Relaxed structures: YRu2Ga2B

In YRu2Ga2B, one Ru atom in 8 was replaced by Co, Ir or Pt. All runs used one cell of 24 atoms, in which the atoms and the lattice relaxed.

YRu2Ga2B (P4/mmm), relaxed in HSE06:
{"group": "P4/mmm", "cell": {"a": 4.149, "c": 5.406}, "sites": [["B", "1b", 0, 0, 0.5], ["Ga", "2h", 0.5, 0.5, 0.2308], ["Ru", "2e", 0, 0.5, 0.5], ["Y", "1a", 0, 0, 0]]}

YRu2Ga2B (P4/mmm), relaxed in HISS:
{"group": "P4/mmm", "cell": {"a": 4.139, "c": 5.376}, "sites": [["B", "1b", 0, 0, 0.5], ["Ga", "2h", 0.5, 0.5, 0.2317], ["Ru", "2e", 0, 0.5, 0.5], ["Y", "1a", 0, 0, 0]]}

Co substituting for Ru in YRu2Ga2B (P4/mmm), 1 in 8, relaxed in r2SCAN:
{"group": "Immm", "cell": {"a": 8.24, "b": 8.253, "c": 10.868}, "sites": [["B", "4e", 0.244, 0.5, 0.5], ["B", "4f", 0.2494, 0, 0.5], ["Co", "2b", 0, 0.5, 0.5], ["Ga", "8l", 0, 0.2503, 0.1367], ["Ga", "8l", 0, 0.2565, 0.3646], ["Ru", "2a", 0, 0, 0], ["Ru", "2c", 0, 0, 0.5], ["Ru", "2d", 0, 0.5, 0], ["Ru", "8n", 0.2476, 0.2532, 0.5], ["Y", "8m", 0.246, 0, 0.251]]}

Co substituting for Ru in YRu2Ga2B (P4/mmm), 1 in 8, relaxed in PBEsol:
{"group": "Immm", "cell": {"a": 8.194, "b": 8.208, "c": 10.798}, "sites": [["B", "4e", 0.2437, 0.5, 0.5], ["B", "4f", 0.2495, 0, 0.5], ["Co", "2b", 0, 0.5, 0.5], ["Ga", "8l", 0, 0.2502, 0.1374], ["Ga", "8l", 0, 0.2569, 0.3642], ["Ru", "2a", 0, 0, 0], ["Ru", "2c", 0, 0, 0.5], ["Ru", "2d", 0, 0.5, 0], ["Ru", "8n", 0.2479, 0.2526, 0.5], ["Y", "8m", 0.2459, 0, 0.2511]]}

Co substituting for Ru in YRu2Ga2B (P4/mmm), 1 in 8, relaxed in HSE06:
{"group": "Immm", "cell": {"a": 8.228, "b": 8.23, "c": 10.864}, "sites": [["B", "4g", 0, 0.2445, 0], ["B", "4h", 0, 0.2504, 0.5], ["Co", "2a", 0, 0, 0], ["Ga", "8m", 0.2439, 0, 0.1339], ["Ga", "8m", 0.2495, 0, 0.3644], ["Ru", "2b", 0, 0.5, 0.5], ["Ru", "2c", 0, 0, 0.5], ["Ru", "2d", 0, 0.5, 0], ["Ru", "8n", 0.2462, 0.2478, 0], ["Y", "8l", 0, 0.2547, 0.2515]]}

Co substituting for Ru in YRu2Ga2B (P4/mmm), 1 in 8, relaxed in HISS:
{"group": "Immm", "cell": {"a": 8.206, "b": 8.213, "c": 10.801}, "sites": [["B", "4g", 0, 0.2442, 0], ["B", "4h", 0, 0.2503, 0.5], ["Co", "2a", 0, 0, 0], ["Ga", "8m", 0.2442, 0, 0.1333], ["Ga", "8m", 0.2493, 0, 0.3649], ["Ru", "2b", 0, 0.5, 0.5], ["Ru", "2c", 0, 0, 0.5], ["Ru", "2d", 0, 0.5, 0], ["Ru", "8n", 0.246, 0.2478, 0], ["Y", "8l", 0, 0.2549, 0.2514]]}

Ir substituting for Ru in YRu2Ga2B (P4/mmm), 1 in 8, relaxed in r2SCAN:
{"group": "Immm", "cell": {"a": 8.305, "b": 8.307, "c": 10.868}, "sites": [["B", "4e", 0.2479, 0, 0], ["B", "4f", 0.2499, 0.5, 0], ["Ga", "8l", 0, 0.2473, 0.3628], ["Ga", "8l", 0, 0.2505, 0.1358], ["Ir", "2b", 0, 0.5, 0.5], ["Ru", "2a", 0, 0, 0], ["Ru", "2c", 0, 0, 0.5], ["Ru", "2d", 0, 0.5, 0], ["Ru", "8n", 0.2489, 0.2506, 0.5], ["Y", "8m", 0.2496, 0, 0.2503]]}

Ir substituting for Ru in YRu2Ga2B (P4/mmm), 1 in 8, relaxed in PBEsol:
{"group": "Immm", "cell": {"a": 8.261, "b": 8.261, "c": 10.803}, "sites": [["B", "4g", 0, 0.2521, 0], ["B", "4h", 0, 0.2499, 0.5], ["Ga", "8m", 0.2471, 0.5, 0.3622], ["Ga", "8m", 0.2495, 0, 0.3637], ["Ir", "2a", 0, 0, 0], ["Ru", "2b", 0, 0.5, 0.5], ["Ru", "2c", 0, 0, 0.5], ["Ru", "2d", 0, 0.5, 0], ["Ru", "8n", 0.2494, 0.249, 0], ["Y", "8l", 0, 0.2501, 0.2502]]}

Ir substituting for Ru in YRu2Ga2B (P4/mmm), 1 in 8, relaxed in HSE06:
{"group": "Immm", "cell": {"a": 8.285, "b": 8.289, "c": 10.866}, "sites": [["B", "4e", 0.2476, 0, 0], ["B", "4f", 0.2499, 0.5, 0], ["Ga", "8l", 0, 0.2469, 0.3638], ["Ga", "8l", 0, 0.2505, 0.1345], ["Ir", "2b", 0, 0.5, 0.5], ["Ru", "2a", 0, 0, 0], ["Ru", "2c", 0, 0, 0.5], ["Ru", "2d", 0, 0.5, 0], ["Ru", "8n", 0.2487, 0.2508, 0.5], ["Y", "8m", 0.2497, 0, 0.2503]]}

Ir substituting for Ru in YRu2Ga2B (P4/mmm), 1 in 8, relaxed in HISS:
{"group": "Immm", "cell": {"a": 8.263, "b": 8.27, "c": 10.807}, "sites": [["B", "4e", 0.2476, 0, 0], ["B", "4f", 0.2499, 0.5, 0], ["Ga", "8l", 0, 0.2469, 0.3641], ["Ga", "8l", 0, 0.2506, 0.134], ["Ir", "2b", 0, 0.5, 0.5], ["Ru", "2a", 0, 0, 0], ["Ru", "2c", 0, 0, 0.5], ["Ru", "2d", 0, 0.5, 0], ["Ru", "8n", 0.2486, 0.2508, 0.5], ["Y", "8m", 0.2497, 0, 0.2503]]}

Pt substituting for Ru in YRu2Ga2B (P4/mmm), 1 in 8, relaxed in r2SCAN:
{"group": "Immm", "cell": {"a": 8.295, "b": 8.298, "c": 10.936}, "sites": [["B", "4g", 0, 0.2548, 0], ["B", "4h", 0, 0.25, 0.5], ["Ga", "8m", 0.2429, 0.5, 0.3608], ["Ga", "8m", 0.2487, 0, 0.3643], ["Pt", "2a", 0, 0, 0], ["Ru", "2b", 0, 0.5, 0.5], ["Ru", "2c", 0, 0, 0.5], ["Ru", "2d", 0, 0.5, 0], ["Ru", "8n", 0.2478, 0.2475, 0], ["Y", "8l", 0, 0.2525, 0.2512]]}

Pt substituting for Ru in YRu2Ga2B (P4/mmm), 1 in 8, relaxed in PBEsol:
{"group": "Immm", "cell": {"a": 8.25, "b": 8.255, "c": 10.867}, "sites": [["B", "4g", 0, 0.2547, 0], ["B", "4h", 0, 0.2501, 0.5], ["Ga", "8m", 0.2429, 0.5, 0.3603], ["Ga", "8m", 0.2489, 0, 0.3637], ["Pt", "2a", 0, 0, 0], ["Ru", "2b", 0, 0.5, 0.5], ["Ru", "2c", 0, 0, 0.5], ["Ru", "2d", 0, 0.5, 0], ["Ru", "8n", 0.2481, 0.2477, 0], ["Y", "8l", 0, 0.252, 0.2511]]}

Pt substituting for Ru in YRu2Ga2B (P4/mmm), 1 in 8, relaxed in HSE06:
{"group": "Immm", "cell": {"a": 8.274, "b": 8.278, "c": 10.943}, "sites": [["B", "4e", 0.2447, 0, 0], ["B", "4f", 0.25, 0.5, 0], ["Ga", "8l", 0, 0.2419, 0.3618], ["Ga", "8l", 0, 0.2514, 0.1343], ["Pt", "2b", 0, 0.5, 0.5], ["Ru", "2a", 0, 0, 0], ["Ru", "2c", 0, 0, 0.5], ["Ru", "2d", 0, 0.5, 0], ["Ru", "8n", 0.2471, 0.2527, 0.5], ["Y", "8m", 0.2475, 0, 0.2514]]}

Pt substituting for Ru in YRu2Ga2B (P4/mmm), 1 in 8, relaxed in HISS:
{"group": "Immm", "cell": {"a": 8.251, "b": 8.258, "c": 10.885}, "sites": [["B", "4e", 0.2446, 0, 0], ["B", "4f", 0.2499, 0.5, 0], ["Ga", "8l", 0, 0.2418, 0.3622], ["Ga", "8l", 0, 0.2514, 0.1338], ["Pt", "2b", 0, 0.5, 0.5], ["Ru", "2a", 0, 0, 0], ["Ru", "2c", 0, 0, 0.5], ["Ru", "2d", 0, 0.5, 0], ["Ru", "8n", 0.2468, 0.2528, 0.5], ["Y", "8m", 0.2473, 0, 0.2514]]}
